Relaxed structures: amorphous SiO2/HfO2 with an oxide layer of 75% U and 25% Nd

Each slab has the added oxide between SiO2 below and HfO2 above. Learned potentials melted, quenched and relaxed it. DFT then relaxed only its middle, for up to 12 steps.

A slab (Hf24Nd2O117Si24U6), relaxed in r2SCAN:
173
Lattice="10.5 0 0 0 10.5 0 0 0 30" pbc="T T F"
O 7.251 0.693 5.084
O 0.292 7.362 5.115
O 4.544 0.043 5.168
O 1.915 9.595 5.24
O 9.718 9.804 5.2
O 3.735 7.748 5.309
O 0.119 4.393 5.533
O 5.562 2.706 5.558
Si 5.759 1.071 5.721
Si 0.486 8.895 5.685
Si 3.477 9.357 5.69
Si 8.717 0.44 5.816
O 9.642 1.796 5.815
O 4.323 5.068 5.815
Si 0.344 5.976 6.012
Si 3.5 6.407 6.271
Si 5.507 4.121 6.43
Si 10.071 3.192 6.527
O 1.92 6.02 6.489
O 6.832 5.11 6.562
O 9.479 6.137 6.941
O 5.866 0.78 7.318
O 8.721 3.647 7.292
O 0.529 8.757 7.319
O 3.595 9.379 7.319
O 8.28 10.356 7.288
Si 8.234 5.179 7.429
O 0.654 3.058 7.743
O 4.152 6.838 7.698
O 6.113 8.684 7.704
O 5.189 3.599 7.938
O 2.927 2.244 8.006
Si 6.819 10.139 7.971
Si 4.563 8.34 8.123
O 0.574 0.648 8.315
Si 1.421 1.995 8.588
Si 0.458 9.596 8.691
Si 4.271 2.48 8.886
O 7.999 5.469 9.002
O 4.098 0.914 9.644
O 9.728 9.233 9.601
O 1.86 9.533 9.576
O 6.855 10.21 9.604
O 4.286 8.745 9.654
O 10.407 4.861 10.034
O 1.334 2.509 10.122
Si 3.335 10.002 10.108
O 4.416 3.425 10.172
Si 8.934 5.524 10.334
O 9.054 7.075 10.717
Si 1.009 3.945 10.816
Si 9.409 8.59 11.044
O 2.408 4.737 11.077
Si 6.736 9.735 11.184
Si 3.966 4.371 11.391
O 4.766 5.79 11.545
O 6.095 8.228 11.454
O 8.242 4.838 11.623
O 8.257 9.498 11.695
O 3.213 9.977 11.729
O 6.063 0.45 12.045
O 0.136 8.627 12.098
O 0.385 3.612 12.254
Si 5.344 7.096 12.362
O 4.227 3.344 12.645
O 4.14 7.888 13.113
Si 3.382 9.328 13.212
O 0.996 6.022 13.383
Hf 7.891 4.98 13.533
O 6.337 6.405 13.5
U 5.381 1.843 13.578
Si 0.661 4.438 13.611
O 6.798 3.335 13.651
O 8.947 7.017 13.688
O 9.216 1.312 13.791
U 0.198 7.864 14.019
O 1.96 8.96 13.965
O 4.102 10.498 14.097
O 1.849 3.729 14.406
O 9.709 4.396 14.384
O 6.44 8.878 14.428
O 6.561 1.018 15.006
O 4.217 2.312 15.163
O 9.151 9.079 15.355
U 8.922 1.082 15.519
U 7.127 7.602 15.484
O 7.863 5.783 15.663
Hf 2.231 2.495 15.895
O 0.237 2.239 16.028
O 0.396 7.162 15.957
O 3.94 8.903 16.37
O 8.073 3.059 16.54
U 4.94 0.037 16.616
O 0.674 10.081 16.573
Nd 9.821 4.521 16.777
O 6.534 9.459 16.879
O 2.122 4.047 17.075
O 5.943 6.896 17.127
O 8.751 0.625 17.272
O 3.162 1.145 17.285
U 10.136 8.8 17.379
O 8.638 7.487 17.641
O 5.693 1.562 17.761
Hf 7.021 3.018 18.209
Nd 3.585 7.529 18.194
O 1.427 8.549 18.627
Si 1.843 3.995 18.685
O 8.357 4.769 18.724
O 0.368 3.297 18.793
O 5.752 4.537 18.845
Hf 6.981 6.348 18.84
O 4.462 9.821 18.913
O 1.808 5.603 19.025
O 9.449 9.818 19.191
Hf 3.627 1.223 19.413
O 3.051 3.249 19.441
O 1.615 0.759 19.567
O 8.24 2.312 19.57
O 5.369 7.32 19.744
Hf 10.159 1.395 19.763
O 8.024 7.213 20.26
O 5.118 2.162 20.409
O 2.972 7.878 20.62
Hf 1.571 9.42 20.579
Hf 4.966 4.064 20.734
Hf 8.859 4.013 20.795
Hf 5.064 9.012 20.771
Hf 1.594 6.32 20.904
O 0.237 7.871 20.949
Hf 8.8 8.846 20.868
O 6.883 9.771 21.127
O 6.885 4.748 21.225
O 3.459 10.404 21.195
O 10.099 2.54 21.257
O 3.371 5.239 21.316
O 10.379 5.25 21.263
O 10.348 10.419 21.329
O 1.629 3.847 22.935
O 5.129 3.845 22.933
O 8.626 3.847 22.936
O 1.631 9.097 22.933
O 5.128 9.094 22.934
O 8.626 9.097 22.931
O 1.629 1.124 23.128
O 5.128 1.121 23.129
O 8.628 1.123 23.128
O 1.627 6.372 23.127
O 5.128 6.369 23.128
O 8.627 6.372 23.128
Hf 3.377 0.006 23.419
Hf 6.878 0.006 23.419
Hf 10.378 0.009 23.415
Hf 3.377 5.256 23.417
Hf 6.877 5.256 23.419
Hf 10.377 5.257 23.419
Hf 1.629 2.592 24.519
Hf 5.129 2.591 24.517
Hf 8.628 2.592 24.519
Hf 1.629 7.842 24.515
Hf 5.128 7.84 24.517
Hf 8.628 7.842 24.515
O 3.378 1.442 24.946
O 6.879 1.442 24.945
O 10.378 1.444 24.943
O 3.379 3.883 24.89
O 6.876 3.883 24.891
O 10.378 3.885 24.892
O 3.377 6.692 24.942
O 6.878 6.692 24.944
O 10.378 6.695 24.943
O 3.377 9.133 24.891
O 6.878 9.133 24.89
O 10.377 9.135 24.885

A slab (Hf24Nd2O117Si24U6), relaxed in r2SCAN:
173
Lattice="10.5 0 0 0 10.5 0 0 0 30" pbc="T T F"
O 6.674 5.241 5.098
O 9.338 4.465 5.238
O 5.724 2.921 5.342
O 8.583 6.984 5.327
O 5.652 0.36 5.471
O 0.932 2.723 5.614
O 3.814 4.537 5.553
O 0.122 8.522 5.569
O 7.84 9.416 5.565
Si 8.158 5.497 5.727
O 5.369 8.294 5.717
O 1.144 0.239 5.812
Si 5.435 4.437 5.796
O 3.397 1.702 5.905
O 3.029 6.829 5.934
Si 9.041 8.372 5.983
Si 5.002 1.686 6.088
Si 6.322 9.556 6.131
Si 0.051 3.935 6.192
Si 1.845 1.586 6.314
O 1.177 5.092 6.414
Si 1.333 9.261 6.416
Si 2.759 5.348 6.515
Si 4.019 7.942 6.549
O 2.973 9.179 6.459
O 5.596 4.886 7.358
O 8.157 5.403 7.355
O 5.412 1.902 7.633
O 9.838 3.473 7.587
O 8.956 8.503 7.605
O 6.14 9.698 7.749
O 1.737 1.59 7.934
O 4.577 7.365 7.986
O 0.969 8.95 7.972
O 3.217 5.222 8.098
Si 8.679 4.283 8.405
Si 4.744 5.787 8.411
Si 9.995 9.21 8.618
O 9.903 0.354 8.667
O 7.448 3.324 8.863
Si 6.15 2.326 9.015
Si 0.697 1.274 9.166
Si 6.597 9.81 9.311
O 6.413 0.87 9.709
O 8.979 5.098 9.783
O 10.255 8.168 9.843
O 5.342 5.879 9.881
O 5.768 8.633 10.044
O 8.105 9.546 9.975
O 1.606 0.264 10.094
O 0.206 2.454 10.133
O 5.213 3.114 10.094
Si 5.729 7.2 10.778
Si 8.521 5.696 11.235
O 7.226 6.716 11.263
Si 0.065 7.84 11.369
Si 2.354 0.505 11.478
O 3.134 1.908 11.64
Si 8.418 9.856 11.58
O 1.655 7.769 11.73
O 3.373 9.771 11.689
O 9.886 6.416 11.765
O 4.443 7.337 11.771
O 8.678 0.89 11.995
U 4.683 3.222 12.13
O 3.571 4.597 12.116
O 9.675 8.974 12.133
Nd 9.977 2.667 12.233
Si 3.154 8.242 12.192
O 8.268 4.434 12.25
O 7.037 9.606 12.413
O 5.761 1.767 12.538
O 1.174 0.593 12.644
O 3.188 8.3 13.802
U 7.033 0.504 14.032
O 1.165 2.688 14.129
Si 1.496 1.102 14.179
O 8.146 2.345 14.155
O 7.862 6.561 14.162
O 5.956 4.302 14.417
O 3.026 0.689 14.51
U 7.882 4.572 14.585
O 8.479 9.824 14.628
O 5.739 9.529 14.775
O 9.761 4.578 14.855
O 0.509 0.37 15.233
Hf 3.811 9.51 15.153
O 5.717 1.525 15.427
Hf 8.638 7.905 15.512
O 0.117 7.636 15.555
O 3.568 3.514 16.036
Nd 1.28 4.087 16.039
O 2.801 8.344 16.41
U 5.368 3.18 16.631
O 7.244 3.409 16.568
O 7.976 6.16 16.637
Si 1.292 7.747 16.663
O 8.071 9 17.006
Hf 0.521 0.414 17.183
O 1.532 6.239 17.285
O 0.934 2.414 17.43
O 2.492 0.431 17.593
O 0.822 8.907 17.718
O 5.608 4.625 18.234
O 4.598 2.244 18.509
O 9.578 0.294 18.625
U 7.473 5.856 18.658
O 6.485 7.566 18.674
O 8.687 4.298 18.758
O 4.581 10.128 18.772
O 7.013 0.619 18.882
O 2.94 4.127 18.888
O 9.031 7.41 18.898
O 3.82 7.453 18.854
Hf 7.988 9.32 18.937
Hf 2.462 2.103 18.989
Hf 2.717 9.265 18.99
Hf 2.39 6.027 19.249
O 1.651 0.272 19.914
O 1.506 7.838 19.928
U 5.5 0.713 20.142
O 0.763 2.599 20.072
O 0.684 5.474 20.134
Hf 4.786 3.999 20.165
Hf 9.826 3.967 20.427
O 6.171 5.704 20.393
Hf 5.135 7.62 20.407
Hf 10.274 0.743 20.469
Hf 10.189 7.329 20.492
O 6.487 9.221 20.538
O 6.17 2.5 20.626
O 3.571 2.279 20.796
O 9.274 9.296 20.757
O 8.913 2.199 20.931
O 3.668 5.738 20.85
O 8.82 5.776 20.935
O 3.728 9.14 20.885
O 4.842 0.494 22.53
O 10.094 0.502 22.534
O 4.836 3.997 22.525
O 10.087 4.011 22.531
O 4.844 7.492 22.533
O 10.095 7.516 22.542
O 2.313 0.5 22.727
O 7.563 0.501 22.73
O 2.307 4 22.718
O 7.559 4.006 22.725
O 2.313 7.503 22.73
O 7.565 7.505 22.737
Hf 3.423 2.251 23.007
Hf 8.673 2.255 23.011
Hf 3.427 5.749 23.008
Hf 8.677 5.755 23.021
Hf 3.428 9.251 23.013
Hf 8.681 9.255 23.025
Hf 0.84 0.504 24.119
Hf 6.089 0.498 24.118
Hf 0.839 4.004 24.114
Hf 6.085 3.999 24.113
Hf 0.845 7.505 24.125
Hf 6.09 7.498 24.121
O 1.983 2.254 24.537
O 4.788 2.25 24.483
O 7.23 2.252 24.536
O 10.039 2.263 24.485
O 1.989 5.75 24.536
O 4.792 5.743 24.486
O 7.235 5.748 24.546
O 10.046 5.759 24.494
O 4.793 9.247 24.491
O 1.988 9.255 24.542
O 7.235 9.252 24.547
O 10.045 9.263 24.505

A slab (Hf24Nd2O117Si24U6), relaxed in r2SCAN:
173
Lattice="10.5 0 0 0 10.5 0 0 0 30" pbc="T T F"
O 9.456 5.36 5.094
O 6.75 5.894 5.116
O 4.896 7.964 5.09
O 4.37 0.25 5.391
O 0.571 7.324 5.39
O 1.628 4.806 5.476
O 4.18 5.397 5.548
O 2.514 9.02 5.492
Si 5.356 6.507 5.709
O 3.513 2.834 5.835
Si 0.357 5.767 5.829
Si 4.083 9.208 5.814
O 0.042 10.028 5.844
O 6.089 2.103 5.857
Si 8.049 5.33 5.921
Si 3.06 4.377 6.149
Si 1.043 8.726 6.051
Si 4.574 1.642 6.208
O 7.927 3.803 6.429
O 8.487 1.21 6.626
Si 7.349 2.369 6.838
Si 9.803 0.37 7.048
O 8.207 6.273 7.241
O 5.62 6.753 7.292
O 4.476 9.098 7.395
O 0.142 5.611 7.45
O 1.114 8.47 7.643
O 4.504 1.344 7.813
O 0.369 1.413 7.753
O 2.906 4.525 7.772
Si 4.758 7.742 8.229
O 9.441 9.755 8.177
O 6.78 2.412 8.374
Si 9.351 6.058 8.355
O 3.315 7.041 8.395
Si 0.017 8.71 8.801
Si 3.035 5.593 8.964
Si 5.513 1.664 9.086
O 9.648 7.391 9.15
Si 0.468 1.918 9.29
O 1.284 3.294 9.341
O 8.98 4.856 9.351
O 5.539 7.988 9.579
O 9.497 2.296 9.937
O 4.278 5.125 9.908
O 6.191 0.53 10.041
O 1.747 5.679 9.953
O 4.642 2.559 10.116
O 1.348 0.964 10.246
O 0.516 9.082 10.263
Si 9.162 3.784 10.53
Si 1.419 4.253 10.63
Si 4.237 3.872 10.936
Si 5.979 7.692 11.097
O 6.712 6.259 11.227
Si 1.246 10.162 11.203
O 7.833 3.833 11.43
O 0.004 4.22 11.422
O 2.703 3.785 11.535
O 6.968 8.923 11.476
O 2.638 9.474 11.583
Si 6.385 10.464 11.575
O 4.654 7.77 12.034
O 5.301 4.157 12.12
Si 6.764 4.879 12.072
O 4.891 10.388 12.2
O 0.437 0.027 12.546
Si 3.904 9.146 12.515
O 7.292 0.726 12.66
O 1.34 7.112 13.021
O 7.205 5.224 13.571
Nd 10.363 8.715 13.996
O 3.532 9.027 14.076
O 0.098 3.653 14.249
O 9.746 6.212 14.187
U 0.683 1.73 14.317
U 1.067 5.684 14.329
O 2.536 2.132 14.381
O 9.313 1.423 14.474
Hf 7.336 0.688 14.686
O 2.867 5.103 14.706
O 6.763 2.751 14.924
O 5.755 10.075 14.903
O 1.054 10.375 15.183
O 8.533 9.554 15.326
U 7.803 4.471 15.396
Si 4.441 9.292 15.43
Nd 4.173 3.432 15.66
O 0.992 7.598 15.68
O 5.785 5.066 15.99
O 7.976 6.189 16.195
O 4.724 7.888 16.19
O 3.632 10.354 16.377
O 0.689 5.117 16.55
O 0.673 2.006 16.654
O 7.218 0.863 16.899
O 8.413 3.522 17.097
Hf 1.828 10.401 17.126
Hf 6.03 6.679 17.179
O 6.898 8.581 17.337
O 2.71 3.341 17.491
Hf 0.805 6.973 17.529
U 8.495 9.468 17.489
O 10.252 10.073 17.491
O 5.346 3.152 17.772
U 0.576 3.485 17.943
O 2.07 8.628 18.047
O 9.523 7.533 18.123
U 6.956 2.216 18.472
O 4.784 6.281 18.693
O 2.015 1.002 18.802
O 7.29 6.043 18.803
O 10.259 4.873 18.902
O 2.08 6.221 18.876
O 8.652 1.174 18.961
O 5.079 1.145 19.086
Hf 3.577 2.6 19.281
Hf 3.496 7.825 19.441
O 5.238 8.79 19.549
O 8.13 8.961 19.708
O 1.626 3.473 19.836
O 6.905 3.608 19.901
Hf 8.633 7.008 19.991
Hf 5.78 5.318 20.227
O 4.126 4.148 20.3
O 0.062 9.427 20.461
Hf 1.66 5.375 20.647
Hf 8.899 0.11 20.725
Hf 1.557 0.154 20.67
O 3.107 9.355 20.696
Hf 5.031 10.399 20.653
O 6.92 0.831 21.001
O 10.449 6.462 20.978
O 3.437 1.397 21.063
O 10.438 1.399 21.143
O 3.288 6.619 21.076
O 6.992 6.671 21.163
O 1.694 0.112 22.757
O 5.204 0.112 22.759
O 8.695 0.11 22.762
O 1.694 5.362 22.758
O 5.201 5.363 22.76
O 8.695 5.359 22.761
O 1.696 7.887 22.95
O 1.694 2.635 22.95
O 5.197 2.637 22.952
O 8.694 2.635 22.958
O 5.199 7.887 22.953
O 8.697 7.886 22.955
Hf 3.446 1.523 23.241
Hf 6.945 1.52 23.247
Hf 10.444 1.52 23.244
Hf 3.447 6.773 23.241
Hf 6.947 6.77 23.245
Hf 10.445 6.771 23.243
Hf 1.696 4.107 24.339
Hf 5.196 4.106 24.342
Hf 8.695 4.106 24.345
Hf 1.698 9.356 24.34
Hf 5.2 9.356 24.342
Hf 8.698 9.355 24.344
O 3.447 0.149 24.71
O 6.947 0.146 24.72
O 10.446 0.148 24.717
O 3.445 5.399 24.711
O 6.945 5.397 24.718
O 10.444 5.398 24.716
O 3.444 2.959 24.765
O 6.943 2.956 24.772
O 10.446 2.958 24.769
O 3.447 8.209 24.767
O 6.948 8.205 24.771
O 10.449 8.208 24.767

A slab (Hf24Nd2O117Si24U6), relaxed in r2SCAN:
173
Lattice="10.5 0 0 0 10.5 0 0 0 30" pbc="T T F"
O 3.771 7.743 5.204
O 9.585 5.311 5.307
O 9.465 2.635 5.43
O 9.933 0.17 5.482
O 1.26 6.575 5.481
O 5.697 9.625 5.484
O 1.648 9.165 5.582
O 7.476 1.032 5.845
Si 2.315 7.725 5.9
O 9.752 8.157 5.861
Si 10.224 6.617 6.045
O 6.062 6.858 5.975
Si 5.131 8.196 5.991
Si 9.016 1.282 6.198
O 4.958 1.707 6.181
Si 9.757 3.975 6.236
Si 0.182 9.459 6.198
Si 6.038 0.501 6.307
O 5.662 4.224 6.549
O 0.708 3.971 6.953
Si 4.71 3.021 7.119
O 3.136 3.356 7.147
Si 5.891 5.716 7.149
O 8.655 4.036 7.424
O 2.402 7.455 7.51
O 9.818 6.382 7.617
O 4.741 8.423 7.562
O 9.345 1.273 7.819
O 0.458 9.829 7.774
O 6.136 0.165 7.867
Si 1.774 3.389 8.018
O 4.539 5.926 8.041
O 7.151 5.95 8.138
Si 8.667 5.42 8.258
Si 3.788 7.325 8.317
O 1.317 1.88 8.449
Si 0.189 0.711 8.607
O 5.104 2.772 8.664
O 2.082 4.273 9.316
Si 6.258 10.29 9.407
O 7.334 9.11 9.558
O 9.072 5.292 9.8
O 3.553 7.734 9.855
O 10.484 0.274 10.13
O 6.732 1.2 10.054
Si 5.819 2.529 10.103
O 4.937 9.876 10.248
O 0.922 6.312 10.425
O 9.39 7.893 10.505
O 6.814 3.685 10.698
Si 1.838 5.022 10.712
Si 9.842 6.361 10.762
O 2.445 10.041 10.789
Si 8.02 8.642 10.946
Si 3.714 9.016 10.857
Si 1.036 0.084 11.348
O 4.76 2.267 11.364
O 3.184 5.46 11.504
O 1.075 4.055 11.744
O 9.165 2.961 11.756
O 7.113 7.607 11.819
O 1.113 1.599 11.948
O 8.24 9.961 11.857
Si 7.666 3.474 12.086
O 9.484 5.881 12.245
Si 0.15 2.882 12.335
O 3.851 8.459 12.392
O 0.526 9.613 12.499
Si 5.374 1.914 12.837
O 7.01 2.135 12.828
O 7.389 4.609 13.191
O 1.324 7.187 13.162
O 5.473 0.36 13.271
U 3.22 6.496 13.329
Hf 7.984 6.63 13.303
Si 0.346 8.461 13.604
Hf 7.529 10.423 13.606
O 4.978 5.915 13.681
O 9.297 8.106 13.722
O 0.275 2.879 13.941
O 4.677 2.83 13.968
O 2.624 0.783 14.144
U 2.405 2.611 14.272
O 2.492 4.488 14.268
O 6.801 8.977 14.683
O 8.697 0.834 14.871
Nd 4.306 9.613 14.87
O 0.934 8.971 15.017
O 3.312 7.46 15.104
O 7.476 6.375 15.243
Nd 6.025 4.542 15.431
O 2.066 2.483 16.302
O 7.459 2.874 16.296
O 4.329 0.935 16.43
O 0.519 5.367 16.432
Hf 7.133 7.906 16.542
O 9.285 8.287 16.588
O 5.213 8.535 16.645
O 3.561 5.143 16.715
U 8.748 1.558 16.828
O 2.48 9.528 17.04
O 10.223 0.38 17.142
U 0.572 8.787 17.072
O 5.904 6.11 17.157
Hf 3.889 7.073 17.178
O 7.284 0.024 17.353
U 1.648 4.435 17.536
U 3.17 1.045 17.914
O 1.969 7.137 18.019
O 0.164 3.249 18.328
O 5.069 2.114 18.631
O 7.649 7.555 18.572
O 2.785 3.248 18.723
O 8.183 1.835 18.847
O 1.764 0.815 19.012
O 4.691 7.427 18.978
O 0.039 8.606 19.004
Hf 6.455 0.702 19.099
Hf 6.262 5.933 19.181
O 7.528 4.514 19.348
O 4.479 10.235 19.352
O 1.538 5.194 19.726
O 4.78 4.921 19.99
Hf 1.263 7.104 20.048
Hf 1.005 3.144 20.391
Hf 4.612 3.071 20.396
Hf 8.265 8.213 20.359
O 6.847 9.681 20.351
Hf 8.466 3.179 20.479
Hf 4.788 8.628 20.485
O 9.955 4.339 20.806
O 10.038 1.826 20.898
O 6.434 2.058 20.855
O 6.543 7.169 20.895
O 9.899 7.175 20.939
O 2.986 7.631 20.901
O 2.907 2.228 20.988
O 1.221 3.19 22.571
O 4.727 3.19 22.565
O 8.225 3.191 22.568
O 1.226 8.441 22.581
O 4.728 8.442 22.581
O 8.229 8.444 22.582
O 1.225 0.664 22.768
O 4.726 0.662 22.767
O 8.226 0.663 22.775
O 1.227 5.915 22.769
O 4.727 5.916 22.764
O 8.226 5.918 22.769
Hf 2.976 1.78 23.051
Hf 6.476 1.778 23.053
Hf 9.975 1.781 23.057
Hf 2.977 7.032 23.062
Hf 6.476 7.033 23.061
Hf 9.977 7.034 23.063
Hf 4.726 4.443 24.149
Hf 1.226 4.444 24.155
Hf 8.224 4.442 24.153
Hf 1.226 9.697 24.164
Hf 4.725 9.697 24.164
Hf 8.226 9.695 24.168
O 6.475 3.149 24.522
O 2.977 3.151 24.52
O 9.972 3.151 24.528
O 2.976 8.403 24.535
O 6.477 8.401 24.537
O 9.979 8.403 24.538
O 2.976 0.347 24.585
O 6.473 0.344 24.589
O 9.977 0.346 24.589
O 2.978 5.591 24.582
O 6.474 5.59 24.582
O 9.976 5.591 24.583

A slab (Hf24Nd2O117Si24U6), relaxed in r2SCAN:
173
Lattice="10.5 0 0 0 10.5 0 0 0 31" pbc="T T F"
O 0.125 0.099 5.484
O 0.422 7.996 5.541
O 2.744 9.601 5.69
O 8.546 9.056 5.787
O 8.246 1.367 5.908
Si 1.164 9.407 5.949
O 7.656 3.997 6.092
O 8.871 6.288 6.051
Si 9.131 0.048 6.19
Si 9.46 7.758 6.271
O 4.395 0.877 6.64
O 6.388 6.367 6.627
O 4.925 8.612 6.705
Si 7.702 5.45 6.827
Si 7.792 2.586 6.897
Si 3.871 9.848 6.875
O 3.899 6.18 7.348
Si 5.206 7.167 7.388
O 3.931 3.467 7.451
O 6.352 2.299 7.551
O 1.158 9.436 7.561
Si 4.771 2.083 7.683
O 9.299 10.493 7.82
O 9.624 7.905 7.906
O 8.867 2.793 8.109
Si 3.706 4.853 8.283
O 7.91 5.144 8.432
Si 10.282 9.322 8.367
O 3.472 9.816 8.463
O 2.251 5.004 8.982
O 5.641 7.363 8.953
O 4.45 1.598 9.197
Si 8.786 3.986 9.22
O 10.225 4.648 9.447
O 4.807 5.006 9.527
Si 3.672 0.257 9.773
O 10.498 9.405 9.935
Si 1.117 5.103 10.103
Si 5.434 6.372 10.21
O 8.041 3.497 10.532
O 1.246 6.657 10.545
O 2.195 0.287 10.557
O 4.729 10.257 10.885
O 4.36 7.222 11.073
O 6.703 6.178 11.226
Si 0.909 9.954 11.157
O 1.163 4.242 11.507
O 10.282 0.169 12.092
Si 7.954 3.157 12.102
Si 1.354 7.097 12.106
O 1.307 8.701 12.093
O 8.106 1.517 12.227
Si 4.785 10.376 12.505
O 6.458 3.475 12.64
Si 4.16 7.504 12.649
O 7.944 8.108 12.552
O 9.311 3.798 12.777
Si 0.227 4.612 12.812
O 0.138 6.256 12.802
Si 7.033 6.68 12.789
O 2.741 6.746 12.883
U 8.376 10.119 12.867
O 3.982 9.074 13.03
O 6.364 10.21 12.956
O 4.331 1.314 13.053
O 5.509 6.994 13.42
O 7.79 5.682 13.75
O 0.906 4.232 14.214
U 5.256 2.817 14.316
O 3.528 4.071 14.355
O 9.183 10.058 14.719
O 7.606 2.502 14.78
Si 2.225 4.707 15.092
O 5.975 4.355 15.431
O 2.191 6.307 15.36
O 7.226 8.582 15.453
U 8.157 4.135 15.62
O 5.085 1.529 15.678
O 3.886 8.867 15.97
Si 8.626 9.118 15.997
O 9.746 7.986 16.327
O 8.083 5.882 16.382
O 10.246 2.35 16.501
O 2.033 3.959 16.521
Nd 5.96 7.152 16.665
U 2.402 7.962 16.754
O 0.814 10.117 17.023
Si 0.652 3.483 17.228
O 10.18 4.789 17.302
O 7.684 3.451 17.38
O 8.474 10.011 17.361
O 3.804 6.685 17.495
O 3.215 1.458 17.598
U 4.569 0.304 17.808
Hf 9.567 6.648 17.787
O 1.17 7.002 17.954
O 5.867 9.341 18.032
U 10.286 0.691 18.112
O 5.973 1.608 18.414
O 7.582 7.238 18.352
O 2.905 9.242 18.357
O 1.084 2.758 18.604
O 9.045 1.71 19.151
Hf 7.27 2.903 19.357
Hf 7.598 9.17 19.384
O 6.321 4.672 19.628
Nd 2.784 5.854 19.586
O 9.514 9.795 19.746
O 1.248 0.497 19.827
O 9.529 7.006 19.81
O 3.81 3.787 19.921
O 3.835 0.613 20.083
O 8.801 4.149 20.115
O 4.109 7.741 20.087
Hf 2.328 2.421 20.282
Hf 7.764 5.919 20.462
Hf 2.638 9.259 20.486
O 6.614 10.389 20.544
O 1.312 4.362 20.637
O 1.568 7.499 20.626
O 6.972 7.828 20.778
O 6.293 2.468 21.153
Hf 10.268 0.469 21.54
Hf 5.075 4.096 21.489
Hf 5.196 0.758 21.584
Hf 10.184 3.848 21.61
Hf 10.349 7.763 21.585
O 1.009 2.157 21.744
Hf 5.193 7.42 21.673
O 6.412 5.677 21.937
O 1.148 9.504 21.902
O 3.867 5.801 21.954
O 4.09 9.341 22.046
O 9.062 2.162 22.07
O 3.832 2.359 22.058
O 9.286 5.852 22.052
O 9.093 9.279 22.131
O 5.035 0.546 23.711
O 10.287 0.547 23.723
O 10.286 4.05 23.724
O 5.035 4.053 23.716
O 5.034 7.546 23.713
O 10.287 7.544 23.723
O 2.508 0.546 23.909
O 7.76 0.547 23.913
O 2.506 4.05 23.903
O 7.761 4.048 23.913
O 2.505 7.543 23.909
O 7.759 7.547 23.915
Hf 3.624 2.299 24.191
Hf 8.877 2.297 24.203
Hf 3.626 5.797 24.195
Hf 8.877 5.799 24.207
Hf 3.623 9.295 24.193
Hf 8.875 9.297 24.205
Hf 1.042 0.545 25.304
Hf 6.285 0.546 25.297
Hf 1.043 4.046 25.304
Hf 6.289 4.047 25.3
Hf 1.04 7.544 25.307
Hf 6.285 7.547 25.301
O 2.19 2.299 25.72
O 4.992 2.298 25.665
O 7.434 2.297 25.724
O 10.247 2.297 25.677
O 2.189 5.792 25.727
O 4.991 5.806 25.674
O 7.433 5.795 25.729
O 10.244 5.803 25.683
O 2.19 9.294 25.726
O 4.992 9.298 25.666
O 7.434 9.297 25.729
O 10.248 9.299 25.676
